Relaxed structures from a DFT study of the etch step *Ir + *OH + HBr(g) → *Ir-Br + H2O(g) (HBr turning OH into H2O; once the site has reacted with 1 HBr) on Ir(111), with a quarter layer of O in fcc hollows (2×2)

They can include metastable forms and reference structures, such as a clean host or a free molecule. Learned potentials proposed many of the starting structures, and made any amorphous part.

A slab (BrHIr64O4), relaxed in r2SCAN+rVV10 with the first 32 atoms held:
70
Lattice="10.8437 0 0 -5.4218 9.3909 0 0 0 22.5" pbc="T T F"
Ir 0 1.565 6
Ir 2.711 1.565 6
Ir 5.422 1.565 6
Ir 8.133 1.565 6
Ir -1.355 3.913 6
Ir 1.355 3.913 6
Ir 4.066 3.913 6
Ir 6.777 3.913 6
Ir -2.711 6.261 6
Ir 0 6.261 6
Ir 2.711 6.261 6
Ir 5.422 6.261 6
Ir -4.066 8.608 6
Ir -1.355 8.608 6
Ir 1.355 8.608 6
Ir 4.066 8.608 6
Ir 1.355 0.783 8.213
Ir 4.066 0.783 8.213
Ir 6.777 0.783 8.213
Ir 9.488 0.783 8.213
Ir 0 3.13 8.213
Ir 2.711 3.13 8.213
Ir 5.422 3.13 8.213
Ir 8.133 3.13 8.213
Ir -1.356 5.478 8.213
Ir 1.355 5.478 8.213
Ir 4.066 5.478 8.213
Ir 6.777 5.478 8.213
Ir -2.711 7.826 8.213
Ir 0 7.826 8.213
Ir 2.711 7.826 8.213
Ir 5.422 7.826 8.213
Ir 2.698 0.011 10.376
Ir 5.421 0.004 10.376
Ir 8.131 0.001 10.384
Ir 10.838 0.003 10.385
Ir -1.357 2.349 10.383
Ir 6.774 2.35 10.401
Ir 1.352 2.364 10.431
Ir 4.066 2.353 10.401
Ir -0.001 4.691 10.377
Ir 2.729 4.685 10.407
Ir 5.417 4.692 10.401
Ir 8.128 4.694 10.376
Ir 1.359 7.047 10.377
Ir 4.051 7.038 10.431
Ir 6.762 7.049 10.376
Ir -1.368 7.05 10.411
Ir -0.072 6.302 12.523
Ir 0.053 1.611 12.649
Ir 2.655 1.562 12.63
Ir 5.498 1.565 12.63
Ir 8.088 1.591 12.637
Ir 6.816 3.847 12.631
Ir -1.329 3.934 12.56
Ir 1.362 3.907 12.603
Ir 4.086 3.902 12.625
Ir -2.683 6.298 12.635
Ir 2.72 6.258 12.604
Ir 5.397 6.31 12.629
Ir 4.054 8.54 12.648
Ir -4.075 8.613 12.564
Ir -1.375 8.566 12.635
Ir 1.35 8.576 12.56
O 9.488 0.783 13.848
O 4.08 0.781 13.856
O 6.787 5.468 13.855
O 1.675 5.293 14.184
H 2.343 4.907 14.803
Br 4.209 3.828 15.099

A slab (BrHIr64O4), relaxed in r2SCAN+rVV10 with the first 32 atoms held:
70
Lattice="10.8437 0 0 -5.4218 9.3909 0 0 0 22.5" pbc="T T F"
Ir 0 1.565 6
Ir 2.711 1.565 6
Ir 5.422 1.565 6
Ir 8.133 1.565 6
Ir -1.355 3.913 6
Ir 1.355 3.913 6
Ir 4.066 3.913 6
Ir 6.777 3.913 6
Ir -2.711 6.261 6
Ir 0 6.261 6
Ir 2.711 6.261 6
Ir 5.422 6.261 6
Ir -4.066 8.608 6
Ir -1.355 8.608 6
Ir 1.355 8.608 6
Ir 4.066 8.608 6
Ir 1.355 0.783 8.213
Ir 4.066 0.783 8.213
Ir 6.777 0.783 8.213
Ir 9.488 0.783 8.213
Ir 0 3.13 8.213
Ir 2.711 3.13 8.213
Ir 5.422 3.13 8.213
Ir 8.133 3.13 8.213
Ir -1.356 5.478 8.213
Ir 1.355 5.478 8.213
Ir 4.066 5.478 8.213
Ir 6.777 5.478 8.213
Ir -2.711 7.826 8.213
Ir 0 7.826 8.213
Ir 2.711 7.826 8.213
Ir 5.422 7.826 8.213
Ir 5.424 0.001 10.382
Ir 10.83 0.004 10.38
Ir 4.066 2.346 10.372
Ir 6.777 2.348 10.403
Ir 1.344 2.361 10.429
Ir 9.483 2.352 10.386
Ir -0.002 4.713 10.424
Ir 2.719 4.688 10.368
Ir 5.424 4.696 10.373
Ir 8.133 4.693 10.379
Ir 1.362 7.045 10.401
Ir 4.054 7.043 10.433
Ir 6.765 7.048 10.371
Ir -1.375 7.055 10.405
Ir -2.716 9.388 10.378
Ir 2.691 9.382 10.423
Ir 4.092 3.895 12.523
Ir 0.048 1.608 12.644
Ir 2.653 1.584 12.634
Ir 5.483 1.6 12.64
Ir 8.079 1.601 12.644
Ir -1.337 3.929 12.571
Ir 1.385 3.904 12.612
Ir 6.796 3.856 12.644
Ir 2.76 6.204 12.594
Ir -2.711 6.286 12.618
Ir -0.055 6.272 12.567
Ir 5.397 6.29 12.638
Ir 4.066 8.542 12.641
Ir -4.09 8.615 12.564
Ir -1.435 8.605 12.591
Ir 1.363 8.577 12.603
O 4.069 0.828 13.861
O 9.487 0.787 13.853
O 6.775 5.46 13.882
O 2.157 4.977 14.271
H 1.461 5.429 14.777
Br 0.394 7.61 14.784

A slab (BrHIr64O4), relaxed in r2SCAN+rVV10 with the first 32 atoms held:
70
Lattice="10.8437 0 0 -5.4218 9.3909 0 0 0 22.5" pbc="T T F"
Ir 0 1.565 6
Ir 2.711 1.565 6
Ir 5.422 1.565 6
Ir 8.133 1.565 6
Ir -1.355 3.913 6
Ir 1.355 3.913 6
Ir 4.066 3.913 6
Ir 6.777 3.913 6
Ir -2.711 6.261 6
Ir 0 6.261 6
Ir 2.711 6.261 6
Ir 5.422 6.261 6
Ir -4.066 8.608 6
Ir -1.355 8.608 6
Ir 1.355 8.608 6
Ir 4.066 8.608 6
Ir 1.355 0.783 8.213
Ir 4.066 0.783 8.213
Ir 6.777 0.783 8.213
Ir 9.488 0.783 8.213
Ir 0 3.13 8.213
Ir 2.711 3.13 8.213
Ir 5.422 3.13 8.213
Ir 8.133 3.13 8.213
Ir -1.356 5.478 8.213
Ir 1.355 5.478 8.213
Ir 4.066 5.478 8.213
Ir 6.777 5.478 8.213
Ir -2.711 7.826 8.213
Ir 0 7.826 8.213
Ir 2.711 7.826 8.213
Ir 5.422 7.826 8.213
Ir 2.706 0.011 10.402
Ir 5.419 0.001 10.369
Ir 8.134 0.005 10.37
Ir 1.355 2.331 10.406
Ir 4.07 2.346 10.383
Ir 9.486 2.348 10.377
Ir 6.776 2.352 10.402
Ir 0.011 4.688 10.412
Ir 2.716 4.698 10.397
Ir 5.402 4.685 10.42
Ir 8.133 4.692 10.381
Ir -1.352 7.034 10.433
Ir 4.055 7.038 10.438
Ir 6.773 7.034 10.379
Ir 1.354 7.055 10.373
Ir 5.419 9.377 10.374
Ir 1.322 3.87 12.547
Ir 1.355 8.635 12.522
Ir 2.657 1.504 12.63
Ir 0.011 1.553 12.612
Ir 5.497 1.6 12.638
Ir 8.1 1.605 12.637
Ir 6.783 3.846 12.644
Ir -1.336 3.923 12.566
Ir 4.052 3.936 12.594
Ir -2.655 6.277 12.64
Ir 0.009 6.287 12.611
Ir 2.69 6.322 12.601
Ir 5.37 6.292 12.636
Ir -1.361 8.527 12.643
Ir -4.075 8.581 12.568
Ir 4.077 8.566 12.648
O 4.134 0.741 13.847
O 9.473 0.787 13.888
O 6.782 5.467 13.858
O 1.341 6.213 14.298
Br 2.671 3.414 14.696
H 1.321 7.076 14.74

A slab (BrHIr64O4), relaxed in r2SCAN+rVV10 with the first 32 atoms held:
70
Lattice="10.8437 0 0 -5.4218 9.3909 0 0 0 25" pbc="T T F"
Ir 0 1.565 6
Ir 2.711 1.565 6
Ir 5.422 1.565 6
Ir 8.133 1.565 6
Ir -1.355 3.913 6
Ir 1.355 3.913 6
Ir 4.066 3.913 6
Ir 6.777 3.913 6
Ir -2.711 6.261 6
Ir 0 6.261 6
Ir 2.711 6.261 6
Ir 5.422 6.261 6
Ir -4.066 8.608 6
Ir -1.355 8.608 6
Ir 1.355 8.608 6
Ir 4.066 8.608 6
Ir 1.355 0.783 8.213
Ir 4.066 0.783 8.213
Ir 6.777 0.783 8.213
Ir 9.488 0.783 8.213
Ir 0 3.13 8.213
Ir 2.711 3.13 8.213
Ir 5.422 3.13 8.213
Ir 8.133 3.13 8.213
Ir -1.356 5.478 8.213
Ir 1.355 5.478 8.213
Ir 4.066 5.478 8.213
Ir 6.777 5.478 8.213
Ir -2.711 7.826 8.213
Ir 0 7.826 8.213
Ir 2.711 7.826 8.213
Ir 5.422 7.826 8.213
Ir 5.423 0.001 10.382
Ir 10.83 0.005 10.38
Ir 4.065 2.346 10.372
Ir 6.776 2.348 10.403
Ir 1.344 2.361 10.429
Ir 9.482 2.352 10.386
Ir -0.002 4.713 10.424
Ir 2.72 4.688 10.368
Ir 5.424 4.695 10.374
Ir 8.132 4.694 10.379
Ir 1.362 7.045 10.401
Ir 4.055 7.043 10.434
Ir 6.766 7.048 10.372
Ir -1.375 7.055 10.405
Ir -2.716 9.388 10.377
Ir 2.69 9.383 10.422
Ir 4.093 3.895 12.524
Ir 0.048 1.608 12.643
Ir 2.653 1.584 12.635
Ir 5.482 1.599 12.64
Ir 8.079 1.6 12.643
Ir -1.336 3.929 12.571
Ir 1.386 3.904 12.611
Ir 6.796 3.855 12.645
Ir 2.761 6.205 12.594
Ir -2.709 6.286 12.618
Ir -0.054 6.272 12.567
Ir 5.398 6.291 12.637
Ir 4.066 8.543 12.64
Ir -4.09 8.614 12.564
Ir -1.435 8.606 12.591
Ir 1.363 8.578 12.603
O 4.07 0.829 13.862
O 9.486 0.787 13.853
O 6.776 5.46 13.881
O 2.158 4.979 14.271
H 1.462 5.43 14.777
Br 0.395 7.61 14.785

A slab (Br2H2Ir64O4), relaxed in r2SCAN+rVV10 with the first 32 atoms held:
72
Lattice="10.8437 0 0 -5.4218 9.3909 0 0 0 25" pbc="T T F"
Ir 0 1.565 6
Ir 2.711 1.565 6
Ir 5.422 1.565 6
Ir 8.133 1.565 6
Ir -1.355 3.913 6
Ir 1.355 3.913 6
Ir 4.066 3.913 6
Ir 6.777 3.913 6
Ir -2.711 6.261 6
Ir 0 6.261 6
Ir 2.711 6.261 6
Ir 5.422 6.261 6
Ir -4.066 8.608 6
Ir -1.355 8.608 6
Ir 1.355 8.608 6
Ir 4.066 8.608 6
Ir 1.355 0.783 8.213
Ir 4.066 0.783 8.213
Ir 6.777 0.783 8.213
Ir 9.488 0.783 8.213
Ir 0 3.13 8.213
Ir 2.711 3.13 8.213
Ir 5.422 3.13 8.213
Ir 8.133 3.13 8.213
Ir -1.356 5.478 8.213
Ir 1.355 5.478 8.213
Ir 4.066 5.478 8.213
Ir 6.777 5.478 8.213
Ir -2.711 7.826 8.213
Ir 0 7.826 8.213
Ir 2.711 7.826 8.213
Ir 5.422 7.826 8.213
Ir 2.708 0.001 10.365
Ir -1.357 2.349 10.378
Ir 1.355 2.349 10.432
Ir 4.066 2.358 10.397
Ir 6.773 2.352 10.409
Ir -2.709 4.691 10.372
Ir 0.01 4.691 10.427
Ir 2.714 4.691 10.444
Ir 5.418 4.694 10.39
Ir -1.368 7.041 10.425
Ir 1.356 7.043 10.374
Ir 4.068 7.04 10.42
Ir 6.776 7.041 10.37
Ir 0.009 9.388 10.39
Ir 2.7 9.39 10.392
Ir 5.419 9.388 10.365
Ir 2.688 1.544 12.604
Ir 0.018 1.553 12.616
Ir 5.471 1.583 12.63
Ir 8.095 1.596 12.637
Ir -1.353 3.92 12.557
Ir 1.326 3.874 12.618
Ir 4.063 3.918 12.627
Ir 6.792 3.857 12.625
Ir -2.694 6.278 12.63
Ir -0.03 6.27 12.574
Ir 2.73 6.286 12.568
Ir 5.41 6.298 12.609
Ir -4.066 8.603 12.559
Ir -1.395 8.579 12.619
Ir 1.354 8.591 12.58
Ir 4.101 8.582 12.615
O 4.084 0.785 13.891
O 9.474 0.782 13.893
O 6.763 5.451 13.905
O 1.364 3.873 14.611
Br 1.355 7.073 14.682
H 0.715 3.231 14.926
Br 4.103 4.011 15.224
H 5.486 4.418 15.3

A slab (Br2H2Ir64O4), relaxed in r2SCAN+rVV10 with the first 32 atoms held:
72
Lattice="10.8437 0 0 -5.4218 9.3909 0 0 0 25" pbc="T T F"
Ir 0 1.565 6
Ir 2.711 1.565 6
Ir 5.422 1.565 6
Ir 8.133 1.565 6
Ir -1.355 3.913 6
Ir 1.355 3.913 6
Ir 4.066 3.913 6
Ir 6.777 3.913 6
Ir -2.711 6.261 6
Ir 0 6.261 6
Ir 2.711 6.261 6
Ir 5.422 6.261 6
Ir -4.066 8.608 6
Ir -1.355 8.608 6
Ir 1.355 8.608 6
Ir 4.066 8.608 6
Ir 1.355 0.783 8.213
Ir 4.066 0.783 8.213
Ir 6.777 0.783 8.213
Ir 9.488 0.783 8.213
Ir 0 3.13 8.213
Ir 2.711 3.13 8.213
Ir 5.422 3.13 8.213
Ir 8.133 3.13 8.213
Ir -1.356 5.478 8.213
Ir 1.355 5.478 8.213
Ir 4.066 5.478 8.213
Ir 6.777 5.478 8.213
Ir -2.711 7.826 8.213
Ir 0 7.826 8.213
Ir 2.711 7.826 8.213
Ir 5.422 7.826 8.213
Ir 1.351 2.333 10.421
Ir -1.358 2.354 10.374
Ir 4.065 2.351 10.373
Ir 6.773 2.352 10.414
Ir -2.708 4.693 10.375
Ir 0.011 4.691 10.43
Ir 2.7 4.686 10.428
Ir 5.417 4.694 10.375
Ir -1.367 7.041 10.421
Ir 1.355 7.043 10.376
Ir 4.07 7.04 10.419
Ir 6.777 7.042 10.388
Ir -5.419 9.386 10.381
Ir -2.717 9.384 10.38
Ir 0.01 9.386 10.389
Ir 2.699 9.387 10.391
Ir 0.007 1.568 12.594
Ir 2.707 1.569 12.591
Ir 5.463 1.601 12.642
Ir 8.094 1.601 12.637
Ir -1.346 3.92 12.56
Ir 1.356 3.895 12.621
Ir 4.06 3.918 12.559
Ir -2.684 6.275 12.626
Ir -0.023 6.269 12.578
Ir 2.74 6.268 12.572
Ir 5.396 6.274 12.62
Ir -4.065 8.612 12.637
Ir -1.374 8.585 12.599
Ir 1.359 8.591 12.577
Ir 4.084 8.581 12.6
Ir 6.777 3.862 12.651
O 4.081 0.784 13.891
O 9.477 0.783 13.891
O 6.777 5.472 13.893
O 1.353 3.699 14.595
Br 1.281 7.164 14.749
H 1.373 4.577 14.998
Br -4.072 8.646 15.265
H 1.154 0.672 15.394

A slab (Br2H2Ir64O4), relaxed in r2SCAN+rVV10 with the first 32 atoms held:
72
Lattice="10.8437 0 0 -5.4218 9.3909 0 0 0 25" pbc="T T F"
Ir 0 1.565 6
Ir 2.711 1.565 6
Ir 5.422 1.565 6
Ir 8.133 1.565 6
Ir -1.355 3.913 6
Ir 1.355 3.913 6
Ir 4.066 3.913 6
Ir 6.777 3.913 6
Ir -2.711 6.261 6
Ir 0 6.261 6
Ir 2.711 6.261 6
Ir 5.422 6.261 6
Ir -4.066 8.608 6
Ir -1.355 8.608 6
Ir 1.355 8.608 6
Ir 4.066 8.608 6
Ir 1.355 0.783 8.213
Ir 4.066 0.783 8.213
Ir 6.777 0.783 8.213
Ir 9.488 0.783 8.213
Ir 0 3.13 8.213
Ir 2.711 3.13 8.213
Ir 5.422 3.13 8.213
Ir 8.133 3.13 8.213
Ir -1.356 5.478 8.213
Ir 1.355 5.478 8.213
Ir 4.066 5.478 8.213
Ir 6.777 5.478 8.213
Ir -2.711 7.826 8.213
Ir 0 7.826 8.213
Ir 2.711 7.826 8.213
Ir 5.422 7.826 8.213
Ir 5.424 0.001 10.382
Ir 10.831 0.005 10.38
Ir 4.065 2.345 10.373
Ir 6.778 2.349 10.401
Ir 1.344 2.363 10.429
Ir 9.483 2.352 10.386
Ir -0.004 4.715 10.419
Ir 2.721 4.687 10.368
Ir 5.424 4.696 10.372
Ir 8.131 4.694 10.378
Ir 1.361 7.045 10.399
Ir 4.053 7.042 10.438
Ir 6.765 7.048 10.371
Ir -1.376 7.055 10.402
Ir -2.716 9.389 10.381
Ir 2.691 9.382 10.422
Ir 4.091 3.895 12.523
Ir 0.046 1.604 12.641
Ir 2.652 1.586 12.637
Ir 5.493 1.604 12.64
Ir 8.083 1.6 12.644
Ir -1.335 3.929 12.571
Ir 1.381 3.909 12.596
Ir 6.796 3.855 12.644
Ir 2.766 6.203 12.593
Ir -2.708 6.287 12.618
Ir -0.052 6.271 12.563
Ir 5.399 6.29 12.638
Ir 4.069 8.544 12.643
Ir -4.089 8.615 12.566
Ir -1.435 8.598 12.596
Ir 1.366 8.576 12.6
O 4.085 0.825 13.846
O 9.486 0.786 13.856
O 6.778 5.459 13.881
O 2.109 4.954 14.314
H 1.399 5.439 14.77
Br 0.383 7.616 14.78
H 2.204 3.426 15.468
Br 1.834 2.197 16.122

A slab (BrHIr64O4), relaxed in r2SCAN+rVV10 with the first 32 atoms held:
70
Lattice="10.8437 0 0 -5.4218 9.3909 0 0 0 25" pbc="T T F"
Ir 0 1.565 6
Ir 2.711 1.565 6
Ir 5.422 1.565 6
Ir 8.133 1.565 6
Ir -1.355 3.913 6
Ir 1.355 3.913 6
Ir 4.066 3.913 6
Ir 6.777 3.913 6
Ir -2.711 6.261 6
Ir 0 6.261 6
Ir 2.711 6.261 6
Ir 5.422 6.261 6
Ir -4.066 8.608 6
Ir -1.355 8.608 6
Ir 1.355 8.608 6
Ir 4.066 8.608 6
Ir 1.355 0.783 8.213
Ir 4.066 0.783 8.213
Ir 6.777 0.783 8.213
Ir 9.488 0.783 8.213
Ir 0 3.13 8.213
Ir 2.711 3.13 8.213
Ir 5.422 3.13 8.213
Ir 8.133 3.13 8.213
Ir -1.356 5.478 8.213
Ir 1.355 5.478 8.213
Ir 4.066 5.478 8.213
Ir 6.777 5.478 8.213
Ir -2.711 7.826 8.213
Ir 0 7.826 8.213
Ir 2.711 7.826 8.213
Ir 5.422 7.826 8.213
Ir 1.353 2.338 10.426
Ir -1.356 2.35 10.381
Ir 4.066 2.35 10.378
Ir 6.774 2.351 10.409
Ir -2.709 4.693 10.38
Ir 0.008 4.689 10.428
Ir 2.701 4.687 10.432
Ir 5.417 4.694 10.379
Ir -1.364 7.042 10.421
Ir 1.355 7.044 10.377
Ir 4.068 7.039 10.421
Ir 6.777 7.038 10.375
Ir -2.712 9.387 10.366
Ir 0.01 9.388 10.394
Ir 2.7 9.389 10.394
Ir 5.42 9.387 10.367
Ir 0.022 1.559 12.616
Ir 2.694 1.557 12.609
Ir 5.466 1.6 12.641
Ir 8.092 1.601 12.638
Ir -1.347 3.919 12.563
Ir 1.358 3.888 12.618
Ir 4.062 3.918 12.562
Ir 6.778 3.856 12.65
Ir -2.686 6.285 12.635
Ir -0.029 6.271 12.575
Ir 2.744 6.272 12.576
Ir 5.401 6.285 12.628
Ir -4.065 8.607 12.561
Ir -1.394 8.585 12.615
Ir 1.358 8.59 12.583
Ir 4.106 8.582 12.615
O 4.085 0.787 13.89
O 9.475 0.786 13.888
O 6.778 5.463 13.882
O 1.359 3.948 14.592
Br 1.342 7.071 14.67
H 1.413 3.046 14.934

A slab (Br2Ir64O3), relaxed in r2SCAN+rVV10 with the first 32 atoms held:
69
Lattice="10.8437 0 0 -5.4218 9.3909 0 0 0 25" pbc="T T F"
Ir 0 1.565 6
Ir 2.711 1.565 6
Ir 5.422 1.565 6
Ir 8.133 1.565 6
Ir -1.355 3.913 6
Ir 1.355 3.913 6
Ir 4.066 3.913 6
Ir 6.777 3.913 6
Ir -2.711 6.261 6
Ir 0 6.261 6
Ir 2.711 6.261 6
Ir 5.422 6.261 6
Ir -4.066 8.608 6
Ir -1.355 8.608 6
Ir 1.355 8.608 6
Ir 4.066 8.608 6
Ir 1.355 0.783 8.213
Ir 4.066 0.783 8.213
Ir 6.777 0.783 8.213
Ir 9.488 0.783 8.213
Ir 0 3.13 8.213
Ir 2.711 3.13 8.213
Ir 5.422 3.13 8.213
Ir 8.133 3.13 8.213
Ir -1.356 5.478 8.213
Ir 1.355 5.478 8.213
Ir 4.066 5.478 8.213
Ir 6.777 5.478 8.213
Ir -2.711 7.826 8.213
Ir 0 7.826 8.213
Ir 2.711 7.826 8.213
Ir 5.422 7.826 8.213
Ir 0.001 0.013 10.376
Ir 5.427 -0.001 10.387
Ir 1.35 2.337 10.412
Ir 4.067 2.349 10.376
Ir 6.773 2.348 10.408
Ir 9.482 2.35 10.385
Ir -2.694 4.681 10.416
Ir -0.008 4.712 10.418
Ir 2.697 4.679 10.412
Ir 5.422 4.689 10.379
Ir -1.368 7.048 10.415
Ir 1.354 7.048 10.382
Ir 4.076 7.045 10.403
Ir 6.777 7.037 10.37
Ir -2.708 9.384 10.371
Ir 2.695 9.384 10.407
Ir 2.762 6.25 12.542
Ir 0.048 1.51 12.603
Ir 2.686 1.567 12.62
Ir 5.46 1.604 12.642
Ir 8.067 1.593 12.639
Ir -1.335 3.934 12.604
Ir 1.376 3.912 12.595
Ir 4.044 3.92 12.563
Ir 6.772 3.853 12.648
Ir -2.699 6.29 12.623
Ir 0 6.288 12.571
Ir 5.394 6.28 12.632
Ir 4.085 8.537 12.627
Ir -4.068 8.592 12.563
Ir -1.41 8.595 12.602
Ir 1.371 8.582 12.591
O 4.08 0.799 13.884
O 9.455 0.762 13.853
O 6.771 5.461 13.881
Br 0.013 3.665 14.766
Br 0.765 7.42 14.774

A slab (Br2Ir64O3), relaxed in r2SCAN+rVV10 with the first 32 atoms held:
69
Lattice="10.8437 0 0 -5.4218 9.3909 0 0 0 25" pbc="T T F"
Ir 0 1.565 6
Ir 2.711 1.565 6
Ir 5.422 1.565 6
Ir 8.133 1.565 6
Ir -1.356 3.913 6
Ir 1.356 3.913 6
Ir 4.066 3.913 6
Ir 6.777 3.913 6
Ir -2.711 6.261 6
Ir 0 6.261 6
Ir 2.711 6.261 6
Ir 5.422 6.261 6
Ir -4.066 8.608 6
Ir -1.356 8.608 6
Ir 1.356 8.608 6
Ir 4.066 8.608 6
Ir 1.356 0.783 8.214
Ir 4.066 0.783 8.214
Ir 6.777 0.783 8.214
Ir 9.488 0.783 8.214
Ir 0 3.13 8.214
Ir 2.711 3.13 8.214
Ir 5.422 3.13 8.214
Ir 8.133 3.13 8.214
Ir -1.356 5.478 8.214
Ir 1.356 5.478 8.214
Ir 4.066 5.478 8.214
Ir 6.777 5.478 8.214
Ir -2.711 7.826 8.214
Ir 0 7.826 8.214
Ir 2.711 7.826 8.214
Ir 5.422 7.826 8.214
Ir 0.001 -0.001 10.369
Ir 2.714 0.001 10.369
Ir 1.359 2.342 10.417
Ir 6.776 2.349 10.411
Ir -1.357 2.353 10.387
Ir 4.071 2.352 10.383
Ir -2.7 4.685 10.411
Ir -0.004 4.693 10.385
Ir 2.703 4.7 10.444
Ir 5.421 4.69 10.382
Ir -1.367 7.05 10.405
Ir 1.355 7.048 10.385
Ir 4.074 7.043 10.417
Ir 6.778 7.04 10.369
Ir 0.015 9.387 10.411
Ir 2.705 9.389 10.387
Ir -0.041 6.285 12.527
Ir 0.049 1.526 12.597
Ir 2.686 1.564 12.626
Ir 5.471 1.598 12.648
Ir 8.085 1.593 12.637
Ir -1.331 3.932 12.594
Ir 1.368 3.9 12.595
Ir 4.052 3.922 12.571
Ir 6.773 3.854 12.647
Ir -2.689 6.296 12.63
Ir 2.728 6.255 12.596
Ir 5.411 6.282 12.627
Ir -4.052 8.601 12.561
Ir -1.374 8.57 12.631
Ir 1.351 8.578 12.595
Ir 4.125 8.586 12.597
O 4.082 0.787 13.882
O 9.476 0.792 13.872
O 6.78 5.461 13.883
Br 0.002 3.973 14.777
Br 2.002 7.414 14.777

A slab (Br2Ir64O3), relaxed in r2SCAN+rVV10 with the first 32 atoms held:
69
Lattice="10.8437 0 0 -5.4218 9.3909 0 0 0 25" pbc="T T F"
Ir 0 1.57 6
Ir 2.71 1.57 6
Ir 5.42 1.57 6
Ir 8.13 1.57 6
Ir -1.36 3.91 6
Ir 1.36 3.91 6
Ir 4.07 3.91 6
Ir 6.78 3.91 6
Ir -2.71 6.26 6
Ir 0 6.26 6
Ir 2.71 6.26 6
Ir 5.42 6.26 6
Ir -4.07 8.61 6
Ir -1.36 8.61 6
Ir 1.36 8.61 6
Ir 4.07 8.61 6
Ir 1.36 0.78 8.21
Ir 4.07 0.78 8.21
Ir 6.78 0.78 8.21
Ir 9.49 0.78 8.21
Ir 0 3.13 8.21
Ir 2.71 3.13 8.21
Ir 5.42 3.13 8.21
Ir 8.13 3.13 8.21
Ir -1.36 5.48 8.21
Ir 1.36 5.48 8.21
Ir 4.07 5.48 8.21
Ir 6.78 5.48 8.21
Ir -2.71 7.83 8.21
Ir 0 7.83 8.21
Ir 2.71 7.83 8.21
Ir 5.42 7.83 8.21
Ir 2.716 0.005 10.369
Ir 5.428 0.004 10.381
Ir 8.128 0.004 10.382
Ir 10.84 0.005 10.368
Ir 1.354 2.339 10.4
Ir -1.361 2.366 10.406
Ir 4.069 2.366 10.407
Ir 6.775 2.351 10.405
Ir -2.707 4.693 10.383
Ir -0.004 4.695 10.378
Ir 2.717 4.694 10.383
Ir 5.419 4.693 10.382
Ir -4.068 7.048 10.365
Ir 1.354 7.035 10.437
Ir -1.362 7.054 10.412
Ir 4.067 7.053 10.412
Ir 1.355 3.864 12.523
Ir 0.044 1.57 12.625
Ir 2.669 1.568 12.624
Ir 5.478 1.593 12.645
Ir 8.081 1.59 12.64
Ir -1.327 3.924 12.591
Ir 4.041 3.924 12.592
Ir 6.777 3.854 12.636
Ir -2.721 6.322 12.591
Ir -0.005 6.277 12.591
Ir 2.715 6.275 12.591
Ir 5.435 6.323 12.589
Ir -4.065 8.623 12.559
Ir -1.366 8.583 12.629
Ir 1.356 8.587 12.57
Ir 4.08 8.583 12.629
O 4.08 0.793 13.877
O 9.478 0.792 13.876
O 6.779 5.46 13.868
Br -0.628 5.057 14.774
Br 3.348 5.062 14.773

A slab (Br2Ir64O3), relaxed in r2SCAN+rVV10 with the first 32 atoms held:
69
Lattice="10.8437 0 0 -5.4218 9.3909 0 0 0 25" pbc="T T F"
Ir 0 1.565 6
Ir 2.711 1.565 6
Ir 5.422 1.565 6
Ir 8.133 1.565 6
Ir -1.355 3.913 6
Ir 1.355 3.913 6
Ir 4.066 3.913 6
Ir 6.777 3.913 6
Ir -2.711 6.261 6
Ir 0 6.261 6
Ir 2.711 6.261 6
Ir 5.422 6.261 6
Ir -4.066 8.608 6
Ir -1.355 8.608 6
Ir 1.355 8.608 6
Ir 4.066 8.608 6
Ir 1.355 0.783 8.213
Ir 4.066 0.783 8.213
Ir 6.777 0.783 8.213
Ir 9.488 0.783 8.213
Ir 0 3.13 8.213
Ir 2.711 3.13 8.213
Ir 5.422 3.13 8.213
Ir 8.133 3.13 8.213
Ir -1.356 5.478 8.213
Ir 1.355 5.478 8.213
Ir 4.066 5.478 8.213
Ir 6.777 5.478 8.213
Ir -2.711 7.826 8.213
Ir 0 7.826 8.213
Ir 2.711 7.826 8.213
Ir 5.422 7.826 8.213
Ir 2.708 0 10.368
Ir 10.838 0.002 10.37
Ir 1.347 2.343 10.415
Ir 6.774 2.348 10.409
Ir 4.067 2.352 10.385
Ir 9.482 2.352 10.384
Ir 0.006 4.703 10.439
Ir 2.715 4.692 10.386
Ir 5.408 4.686 10.408
Ir 8.132 4.689 10.382
Ir -1.369 7.046 10.415
Ir 1.354 7.048 10.384
Ir 4.072 7.049 10.404
Ir 6.775 7.039 10.37
Ir 0.006 9.389 10.386
Ir 2.694 9.387 10.411
Ir 2.754 6.285 12.528
Ir 2.662 1.525 12.594
Ir 0.028 1.567 12.631
Ir 5.472 1.594 12.639
Ir 8.085 1.599 12.643
Ir -1.337 3.924 12.572
Ir 1.346 3.902 12.592
Ir 4.046 3.93 12.594
Ir 6.783 3.853 12.647
Ir -2.696 6.283 12.631
Ir -0.018 6.257 12.595
Ir 5.4 6.296 12.627
Ir -4.078 8.601 12.561
Ir -1.413 8.588 12.594
Ir 1.361 8.579 12.596
Ir 4.085 8.569 12.629
O 4.08 0.793 13.871
O 9.474 0.788 13.879
O 6.775 5.461 13.88
Br 2.713 3.986 14.775
Br 0.712 7.416 14.776
